Relaxed structures from a DFT study of CF3COOH adsorbed on amorphous Si3N4 with 4.3 NH2 and 4.3 NH per nm²

They can include metastable forms and reference structures, such as a clean host or a free molecule. Learned potentials proposed many of the starting structures, and made any amorphous part.

A slab (C2F3H29N46O2Si31), relaxed in r2SCAN+rVV10 with the first 39 atoms held:
113
Lattice="10.7284 0 0 0.5929 10.8538 0 0 0 30" pbc="T T F"
H 2.188 4.547 5
H 5.754 2.33 5.18
H 10.494 4.261 5.169
H 3.997 7.335 5.398
H 6.981 8.052 5.417
H 3.483 2.948 5.589
H 6.258 10.457 5.727
H 5.228 4.859 5.786
Si 1.007 4.577 5.898
H 1.956 8.568 6.009
H 10.335 1.802 6.179
N 3.734 6.919 6.282
Si 5.192 1.868 6.478
N 3.711 2.662 6.536
N 8.811 6.255 6.483
H 2.967 10.382 6.474
N 5.474 0.144 6.553
H 8.732 0.884 6.606
H 11.187 8.916 6.608
N 0.959 6.191 6.706
Si 7.428 7.49 6.714
N 8.138 0.096 6.828
Si 4.791 5.75 6.882
Si 2.231 7.385 6.867
N 10.335 8.554 7.019
N 1.193 3.546 7.276
Si 10.277 6.88 7.401
N 3.258 10.443 7.433
Si 10.619 2.415 7.501
N 6.178 6.616 7.522
Si 6.697 0.455 7.707
N 6.376 2.136 7.84
Si 2.889 3.427 7.774
Si 9.291 9.658 7.783
Si 8.696 4.95 7.914
N 7.897 8.588 7.904
N 9.094 3.269 7.985
N 3.942 4.813 8.137
N 2.371 7.853 8.543
Si 2.257 0.789 8.624
N 0.536 1.134 8.558
Si 3.494 9.255 8.623
Si 7.495 3.034 8.844
N 9.794 5.97 8.783
N 7.275 4.747 8.887
N 3.066 2.258 9.003
N 4.984 8.622 8.995
Si 6.64 8.92 9.04
Si 6.426 6.203 9.22
N 7.099 10.533 9.344
N 9.644 10.513 9.314
Si 3.933 5.076 9.828
N 3.41 10.538 9.82
Si 10.504 0.3 9.896
Si 1.996 7.03 10.084
N 7.012 7.604 10.13
N 5.012 6.276 10.242
N 2.307 5.319 10.278
Si 10.032 5.734 10.435
N 7.788 2.494 10.465
Si 8.414 10.327 10.513
Si 3.646 2.449 10.631
N 4.647 3.778 10.601
Si 4.738 7.938 10.621
N 0.948 9.71 10.636
N 0.408 7.035 10.726
N 10.525 4.116 10.8
N 3.041 7.982 11.121
N 4.74 1.267 11.223
N 10.47 1.37 11.267
Si 9.424 2.792 11.287
Si 10.634 8.543 11.311
N 8.99 8.848 11.34
Si 4.394 10.708 11.274
Si 1.44 4.255 11.41
Si 6.448 1.77 11.538
H 5.095 3.984 11.494
N 8.74 6.03 11.512
N 2.226 2.707 11.609
Si 7.926 7.515 11.574
N 5.235 9.268 11.615
Si 2.208 9.387 11.747
N 7.289 0.321 11.871
H 8.579 5.323 12.223
Si 1.254 1.408 12.264
N 2.936 10.833 12.314
H 5.877 9.174 12.399
H 7.783 0.233 12.754
N 6.211 2.877 12.819
N 9.036 3.223 12.919
N 0.931 8.634 12.863
N 1.406 4.981 12.98
N 7.11 7.707 13.067
H 7.011 3.389 13.166
H 0.571 5.488 13.24
H 1.187 7.734 13.267
H 9.886 3.528 13.387
H 6.474 6.994 13.398
H 8.691 2.451 13.489
H 5.592 2.586 13.562
H 11.163 9.177 13.604
H 1.662 4.364 13.739
H 7.702 8.014 13.833
N 0.744 1.74 13.855
H 10.582 1.327 14.136
O 8.802 0.591 14.423
H 1.437 1.566 14.572
O 9.681 9.224 14.682
C 9.091 10.306 14.838
F 6.741 10.772 14.869
C 7.747 10.269 15.627
F 7.379 9.03 15.988
F 7.222 0.159 16.74

A slab (C2F3H29N46O2Si31), relaxed in r2SCAN+rVV10 with the first 39 atoms held:
113
Lattice="10.7284 0 0 0.5929 10.8538 0 0 0 30" pbc="T T F"
H 2.188 4.547 5
H 5.754 2.33 5.18
H 10.494 4.261 5.169
H 3.997 7.335 5.398
H 6.981 8.052 5.417
H 3.483 2.948 5.589
H 6.258 10.457 5.727
H 5.228 4.859 5.786
Si 1.007 4.577 5.898
H 1.956 8.568 6.009
H 10.335 1.802 6.179
N 3.734 6.919 6.282
Si 5.192 1.868 6.478
N 3.711 2.662 6.536
N 8.811 6.255 6.483
H 2.967 10.382 6.474
N 5.474 0.144 6.553
H 8.732 0.884 6.606
H 11.187 8.916 6.608
N 0.959 6.191 6.706
Si 7.428 7.49 6.714
N 8.138 0.096 6.828
Si 4.791 5.75 6.882
Si 2.231 7.385 6.867
N 10.335 8.554 7.019
N 1.193 3.546 7.276
Si 10.277 6.88 7.401
N 3.258 10.443 7.433
Si 10.619 2.415 7.501
N 6.178 6.616 7.522
Si 6.697 0.455 7.707
N 6.376 2.136 7.84
Si 2.889 3.427 7.774
Si 9.291 9.658 7.783
Si 8.696 4.95 7.914
N 7.897 8.588 7.904
N 9.094 3.269 7.985
N 3.942 4.813 8.137
N 2.371 7.853 8.543
Si 2.207 0.772 8.623
N 0.482 1.076 8.589
Si 3.515 9.246 8.625
Si 7.54 2.998 8.779
N 9.823 5.938 8.776
N 7.284 4.706 8.917
N 3.053 2.228 9.003
N 5.036 8.665 9.072
Si 6.733 8.958 9.15
Si 6.475 6.209 9.215
N 7.026 10.669 9.305
N 9.584 10.418 9.416
Si 3.971 5.046 9.843
N 3.305 10.505 9.826
Si 10.522 0.103 9.964
Si 1.942 7.015 10.107
N 7.171 7.575 10.121
N 8.128 2.148 10.176
Si 7.731 0.425 10.251
N 2.336 5.298 10.281
N 5.066 6.254 10.253
Si 10.033 5.631 10.428
Si 3.638 2.376 10.64
N 4.645 3.702 10.601
Si 4.679 7.897 10.634
N 10.599 4.012 10.747
N 11.088 6.93 10.82
N 0.851 9.519 10.779
Si 9.554 2.663 11.156
N 3.018 7.921 11.152
N 10.519 1.222 11.319
Si 4.213 10.569 11.298
N 4.554 1.119 11.369
H 5.226 3.846 11.42
Si 1.498 4.199 11.395
N 8.651 5.762 11.417
N 2.215 2.614 11.606
N 5.224 9.208 11.632
Si 7.84 7.229 11.658
Si 10.623 8.357 11.671
N 7.252 0.298 11.926
Si 2.1 9.228 11.942
H 8.528 5.02 12.099
N 8.99 8.417 12.089
Si 1.274 1.317 12.289
H 8.606 9.301 12.403
N 2.862 10.703 12.389
Si 5.861 1.175 12.451
H 8.008 0.395 12.599
H 5.446 9.012 12.601
N 8.974 3.111 12.745
H 5.987 6.409 12.905
N 6.122 2.743 13.035
H 7.012 3.223 12.959
N 1.579 4.902 12.958
N 6.714 7.11 12.959
N 0.951 8.597 13.034
H 1.298 5.863 13.08
H 8.641 2.342 13.317
H 9.737 3.527 13.271
H 5.52 3.124 13.749
H 1.335 4.324 13.749
O 5.284 0.295 13.822
H 1.085 7.999 13.833
N 0.792 1.806 13.876
H 7.098 7.135 13.893
H 10.774 1.249 14.276
H 1.561 1.792 14.537
C 6.687 10.812 14.798
O 7.275 0.18 14.886
F 5.346 8.941 15.377
C 5.912 10.046 15.893
F 4.935 10.814 16.4
F 6.716 9.679 16.885

A slab (H28N46Si31), relaxed in r2SCAN+rVV10 with the first 39 atoms held:
105
Lattice="10.7284 0 0 0.5929 10.8538 0 0 0 26" pbc="T T F"
H 2.188 4.547 5
H 5.754 2.33 5.18
H 10.494 4.261 5.169
H 3.997 7.335 5.398
H 6.981 8.052 5.417
H 3.483 2.948 5.589
H 6.258 10.457 5.727
H 5.228 4.859 5.786
Si 1.007 4.577 5.898
H 1.956 8.568 6.009
H 10.335 1.802 6.179
N 3.734 6.919 6.282
Si 5.192 1.868 6.478
N 3.711 2.662 6.536
N 8.811 6.255 6.483
H 2.967 10.382 6.474
N 5.474 0.144 6.553
H 8.732 0.884 6.606
H 11.187 8.916 6.608
N 0.959 6.191 6.706
Si 7.428 7.49 6.714
N 8.138 0.096 6.828
Si 4.791 5.75 6.882
Si 2.231 7.385 6.867
N 10.335 8.554 7.019
N 1.193 3.546 7.276
Si 10.277 6.88 7.401
N 3.258 10.443 7.433
Si 10.619 2.415 7.501
N 6.178 6.616 7.522
Si 6.697 0.455 7.707
N 6.376 2.136 7.84
Si 2.889 3.427 7.774
Si 9.291 9.658 7.783
Si 8.696 4.95 7.914
N 7.897 8.588 7.904
N 9.094 3.269 7.985
N 3.942 4.813 8.137
N 2.371 7.853 8.543
Si 2.262 0.795 8.616
N 0.54 1.138 8.561
Si 3.485 9.262 8.629
Si 7.499 3.027 8.84
N 9.797 5.968 8.783
N 7.277 4.74 8.897
N 3.079 2.261 8.997
N 4.979 8.625 8.998
Si 6.638 8.918 9.039
Si 6.423 6.199 9.215
N 7.103 10.531 9.344
N 9.649 10.523 9.317
Si 3.923 5.091 9.825
N 3.427 10.559 9.808
Si 10.532 0.269 9.905
Si 1.964 7.063 10.103
N 7.034 7.588 10.097
N 5.012 6.282 10.249
N 2.299 5.338 10.284
Si 10.029 5.745 10.439
N 7.795 2.452 10.458
Si 8.427 10.34 10.508
Si 3.657 2.449 10.622
N 4.644 3.788 10.594
Si 4.7 7.944 10.613
N 0.962 9.673 10.607
N 10.51 4.111 10.79
N 11.108 7.046 10.76
N 3.034 7.986 11.144
N 4.74 1.267 11.246
N 10.506 1.355 11.278
Si 9.448 2.755 11.274
Si 4.374 10.704 11.267
Si 1.428 4.239 11.368
Si 10.635 8.571 11.421
N 8.957 8.86 11.372
Si 6.455 1.771 11.543
H 5.112 4.005 11.47
N 8.736 6.032 11.522
Si 7.915 7.511 11.542
N 2.226 2.709 11.577
N 5.264 9.276 11.584
Si 2.14 9.359 11.835
N 7.39 0.387 11.901
H 8.511 5.3 12.185
Si 1.307 1.4 12.276
N 2.94 10.812 12.317
H 5.75 9.116 12.459
H 7.86 10.666 12.722
N 6.211 2.888 12.82
N 9.061 3.21 12.912
N 0.857 8.803 12.875
N 1.299 4.841 12.999
N 7.025 7.628 13.033
H 0.973 5.798 13.066
H 7.019 3.353 13.211
H 6.385 6.869 13.236
H 9.837 3.733 13.308
H 8.868 2.423 13.521
H 5.478 2.697 13.486
H 2.148 4.75 13.544
H 0.969 8.126 13.615
H 7.614 7.77 13.844
N 1.025 1.754 13.922
H 0.702 2.669 14.193
H 0.66 1.024 14.514
